Relaxed point defects in Ti2GeSi3 (C2221)

Each is one defect in a periodic cell, named by the atoms that it adds and removes. Nearby atoms may have rearranged, and its site needn't be the most stable one. Unless it was free, the lattice is the bulk crystal's, which may come from another functional.

Os in place of one Ti atom (Ge8OsSi24Ti15), relaxed in r2SCAN:
48
Lattice="4.8428 8.3346 0 4.8428 -8.3346 0 -4.8428 0 -8.5804" pbc="T T T"
Si -1.189 -1.312 -8.57
Ti -3.631 -0.006 -8.568
Si -1.179 1.34 -8.55
Si 3.666 1.369 -8.567
Ti -1.244 4.178 -8.566
Si 1.258 5.544 -8.553
Si 1.234 -2.841 -8.524
Ge 2.463 -0.677 -6.473
Si 2.404 4.871 -6.461
Ti 2.422 -6.242 -6.428
Ge 0 -4.903 -6.435
Si 2.438 -3.464 -6.409
Os 0 -2.075 -6.435
Ti 4.843 -2.079 -6.435
Ge -2.463 -0.677 -6.397
Si 0 0.728 -6.435
Si 4.843 0.73 -6.435
Ti 2.42 2.093 -6.443
Ge 0 3.452 -6.435
Si 3.608 -5.537 -4.255
Ti 1.215 -4.181 -4.285
Si 3.584 -2.79 -4.318
Si 6.029 -1.383 -4.256
Si 1.189 -1.312 -4.301
Ti -1.189 0.008 -4.283
Ti 3.631 -0.006 -4.302
Si 1.179 1.34 -4.321
Si 6.019 1.369 -4.304
Si 3.607 2.826 -4.263
Ti 1.244 4.178 -4.305
Si 3.609 5.494 -4.347
Si 0.009 -0.738 -2.155
Si 2.421 -4.894 -2.145
Ge 4.845 -3.45 -2.143
Ti 2.421 -2.1 -2.145
Si 4.833 -0.738 -2.136
Ge 2.421 0.723 -2.145
Ge 7.264 0.706 -2.145
Ti 0.002 2.077 -2.147
Ti 4.841 2.077 -2.143
Si 2.421 3.432 -2.145
Ge 4.84 4.885 -2.147
Ti 2.421 6.252 -2.145
Si 6.078 -5.508 -0.027
Ti 3.628 -4.181 -0.006
Si 8.5 -1.383 -0.034
Ti 6.032 0.008 -0.007
Si 6.078 2.797 -0.035
